Relaxed point defects in Ni15Ti4O24 (P-3m1)

Each is one defect in a periodic cell, named by the atoms that it adds and removes. Nearby atoms may have rearranged, and its site needn't be the most stable one. Unless it was free, the lattice is the bulk crystal's, which may come from another functional.

One Ti vacancy (Ni45O72Ti11, net moment 44 μB), relaxed in r2SCAN+U:
128
Lattice="-8.856 -5.113 0 8.856 -5.113 0 0 0 14.3751" pbc="T T T"
Ni -1.479 -7.674 -0.001
Ni -2.948 -5.114 0.004
Ni -0.002 -5.127 0.003
Ni 2.943 -5.114 0.007
Ni -4.434 -2.563 0.006
Ni 4.431 -2.562 0.006
O -0.002 -1.603 1.012
O -2.951 -6.653 1.074
O 2.942 -6.652 1.08
O -7.529 -4.451 1.117
O 7.526 -4.451 1.117
O -1.611 -4.35 1.07
O 1.606 -4.354 1.075
O -4.264 -4.331 1.079
O 4.261 -4.331 1.081
O 0.003 -6.885 1.173
O -5.967 -6.778 1.241
O 5.962 -6.778 1.239
Ni -0.003 -8.599 2.43
Ni -1.456 -5.967 2.414
Ni 1.457 -5.977 2.415
Ni -4.39 -5.943 2.4
Ni 4.39 -5.941 2.4
Ni -2.891 -3.4 2.435
Ni 2.887 -3.401 2.437
Ni -1.457 -0.866 2.361
Ni 1.454 -0.866 2.361
O -0.001 -0.222 3.38
O -4.415 -7.651 3.54
O 4.414 -7.65 3.538
O -5.881 -5.123 3.515
O -2.927 -5.087 3.541
O 2.922 -5.091 3.536
O 5.88 -5.121 3.515
O -1.511 -2.303 3.529
O 1.507 -2.301 3.531
O -1.398 -7.688 3.579
O 1.39 -7.692 3.583
O 0.011 -5.439 3.583
Ti -2.918 -8.532 4.168
Ti 2.92 -8.534 4.168
Ni -5.862 -6.787 4.753
Ni -0.008 -6.803 4.782
Ni 5.858 -6.786 4.753
Ti 0 -1.7 4.957
Ti -2.915 -5.057 5.369
Ti 2.904 -5.059 5.367
O -1.476 -0.97 5.909
O 1.474 -0.967 5.911
O -2.92 -8.497 6.014
O 2.929 -8.511 6.008
O -0.052 -8.156 6.037
O -4.412 -5.942 5.98
O -1.408 -5.942 5.996
O 1.4 -5.937 5.973
O 4.409 -5.941 5.98
O -2.982 -3.343 5.992
O 2.98 -3.342 5.991
O 0 -3.249 6.018
Ni -5.947 -5.115 7.124
Ni 5.952 -5.11 7.119
Ni 0.006 -5.028 7.145
Ni -4.41 -7.653 7.167
Ni -1.458 -7.602 7.168
Ni 1.453 -7.627 7.169
Ni 4.406 -7.646 7.17
Ni -1.507 -2.537 7.214
Ni 1.509 -2.538 7.215
O -1.502 -9.305 8.308
O 1.513 -9.334 8.332
O -2.908 -6.863 8.333
O -5.871 -6.793 8.381
O -0.016 -6.75 8.393
O 2.935 -6.848 8.36
O 5.881 -6.789 8.38
O -4.466 -4.239 8.355
O -1.46 -4.228 8.38
O 1.46 -4.231 8.379
O 4.477 -4.237 8.353
O 0.001 -1.737 8.398
Ti 0 -10.204 8.896
Ti -2.963 -5.107 8.951
Ti 2.971 -5.104 8.956
Ni -2.943 -8.523 9.572
Ni 2.947 -8.52 9.576
Ni 0.002 -3.405 9.595
Ti -5.9 -6.81 10.222
Ti -0.002 -6.806 10.229
Ti 5.9 -6.811 10.221
O -0.003 -10.21 10.75
O -4.391 -7.685 10.813
O -1.51 -7.684 10.819
O 1.509 -7.684 10.818
O 4.394 -7.686 10.818
O -5.906 -5.069 10.819
O -2.961 -5.115 10.79
O 0 -5.069 10.827
O 2.963 -5.112 10.798
O 5.907 -5.068 10.815
O -1.453 -2.576 10.817
O 1.453 -2.575 10.819
Ni -0.001 -1.68 11.947
Ni -1.451 -9.383 11.962
Ni 1.449 -9.383 11.961
Ni -2.954 -6.799 11.975
Ni 2.952 -6.798 11.974
Ni -4.414 -4.271 11.973
Ni -1.498 -4.274 11.971
Ni 1.497 -4.274 11.973
Ni 4.414 -4.27 11.974
O -5.909 -3.412 13.19
O -0.001 -3.42 13.159
O 5.906 -3.412 13.19
O -0.002 -8.707 13.324
O -4.288 -5.888 13.306
O -1.623 -5.889 13.296
O 1.62 -5.89 13.297
O 4.284 -5.888 13.31
O -2.96 -3.576 13.301
O 2.957 -3.577 13.305
O -1.334 -0.773 13.276
O 1.331 -0.774 13.276
Ni 1.477 -7.675 14.372
Ni -5.895 -5.116 14.365
Ni 5.891 -5.115 14.366
Ni -1.476 -2.578 14.354
Ni 1.472 -2.579 14.356
Ni -0.002 -0.046 14.366

One Ni vacancy (Ni44O72Ti12, net moment 48 μB), relaxed in r2SCAN+U:
128
Lattice="-8.856 -5.113 0 8.856 -5.113 0 0 0 14.3751" pbc="T T T"
Ni -1.476 -7.669 0
Ni 1.512 -7.744 0.013
Ni -2.929 -5.113 0
Ni 0.018 -5.113 0
Ni 2.952 -5.113 0
Ni 5.885 -5.113 0
Ni 8.833 -5.113 0
Ni -4.464 -2.632 0.014
Ni -1.476 -2.557 0
O 1.23 -9.427 1.124
O 2.952 -6.657 1.077
O -2.944 -6.646 1.073
O -4.182 -4.315 1.124
O -1.59 -4.342 1.083
O 1.629 -4.341 1.075
O 4.275 -4.341 1.075
O 7.495 -4.341 1.083
O -0.008 -1.533 1.072
O 0.006 -6.821 1.194
O -2.957 -1.709 1.193
O 2.952 -1.84 1.277
Ni -7.369 -5.928 2.335
Ni -4.438 -5.928 2.335
Ni -0.024 -8.545 2.387
Ni -1.491 -5.956 2.389
Ni 1.489 -5.963 2.38
Ni 4.415 -5.963 2.381
Ni -2.928 -3.432 2.387
Ni 2.952 -3.44 2.397
Ni -1.461 -0.843 2.388
O -1.437 -7.656 3.548
O -4.464 -7.646 3.537
O 1.441 -7.65 3.546
O -5.904 -5.143 3.537
O 2.952 -5.085 3.547
O -4.394 -2.537 3.547
O -1.515 -2.543 3.548
O 1.511 -2.533 3.538
O -2.955 -5.123 3.567
O 0.005 -5.146 3.552
O 5.899 -5.144 3.552
O 0.003 -0.01 3.566
Ti -2.957 -8.518 4.139
Ti -5.904 -3.408 4.136
Ti 0.005 -3.405 4.138
Ni -5.904 -6.806 4.763
Ni 0.002 -6.816 4.776
Ni 5.902 -6.816 4.776
Ti -2.952 -5.114 5.398
Ti 2.952 -5.105 5.396
Ti 0.001 -0.001 5.398
O 0.001 -8.484 5.998
O -4.461 -5.984 5.997
O -1.442 -5.984 5.999
O 1.451 -5.98 5.997
O 4.453 -5.98 5.998
O -5.904 -3.409 5.985
O -2.953 -3.371 5.998
O 0.004 -3.408 5.986
O 2.952 -3.37 5.995
O 5.9 -3.407 5.986
O -1.509 -0.87 5.999
O 1.509 -0.87 5.997
Ni -4.429 -7.667 7.188
Ni -1.476 -7.669 7.188
Ni 1.477 -7.672 7.187
Ni -5.904 -5.113 7.188
Ni 0.001 -5.113 7.187
Ni 5.903 -5.113 7.187
Ni -4.429 -2.559 7.187
Ni -1.476 -2.556 7.188
Ni 1.477 -2.554 7.188
O -2.953 -6.855 8.377
O 2.952 -6.856 8.38
O 0.004 -6.819 8.388
O -7.347 -4.242 8.378
O -4.461 -4.242 8.378
O -1.443 -4.243 8.375
O 1.451 -4.247 8.377
O 4.454 -4.246 8.377
O 7.347 -4.242 8.376
O -2.956 -1.706 8.388
O 0.001 -1.741 8.377
O 2.952 -1.704 8.39
Ti -8.855 -5.112 8.977
Ti -2.952 -5.112 8.977
Ti 2.952 -5.121 8.979
Ni -5.904 -3.42 9.612
Ni 0.002 -3.41 9.599
Ni 5.902 -3.41 9.599
Ti 0.005 -6.822 10.236
Ti -2.957 -1.708 10.236
Ti 2.952 -1.705 10.24
O 0.004 -10.216 10.808
O -1.514 -7.683 10.826
O 1.513 -7.693 10.838
O -5.904 -5.083 10.837
O -2.955 -5.104 10.809
O 0.005 -5.082 10.822
O 2.952 -5.141 10.828
O 5.9 -5.08 10.823
O -4.463 -2.579 10.837
O -1.438 -2.571 10.826
O 1.442 -2.577 10.828
O 4.463 -2.577 10.828
Ni -2.929 -6.794 11.988
Ni 2.952 -6.785 11.978
Ni -7.369 -4.299 12.039
Ni -4.438 -4.298 12.04
Ni -1.491 -4.27 11.986
Ni 1.489 -4.263 11.994
Ni 4.415 -4.263 11.994
Ni 7.396 -4.27 11.986
Ni -0.024 -1.681 11.987
O 2.952 -8.385 13.098
O -2.957 -8.516 13.18
O 0.005 -3.404 13.182
O -0.008 -8.693 13.302
O -4.182 -5.911 13.251
O -1.59 -5.884 13.293
O 1.629 -5.885 13.299
O 4.274 -5.885 13.299
O 7.495 -5.884 13.292
O -2.944 -3.58 13.303
O 2.952 -3.569 13.298
O 1.231 -0.797 13.252
Ni -4.465 -7.594 14.361
Ni 1.512 -2.481 14.36
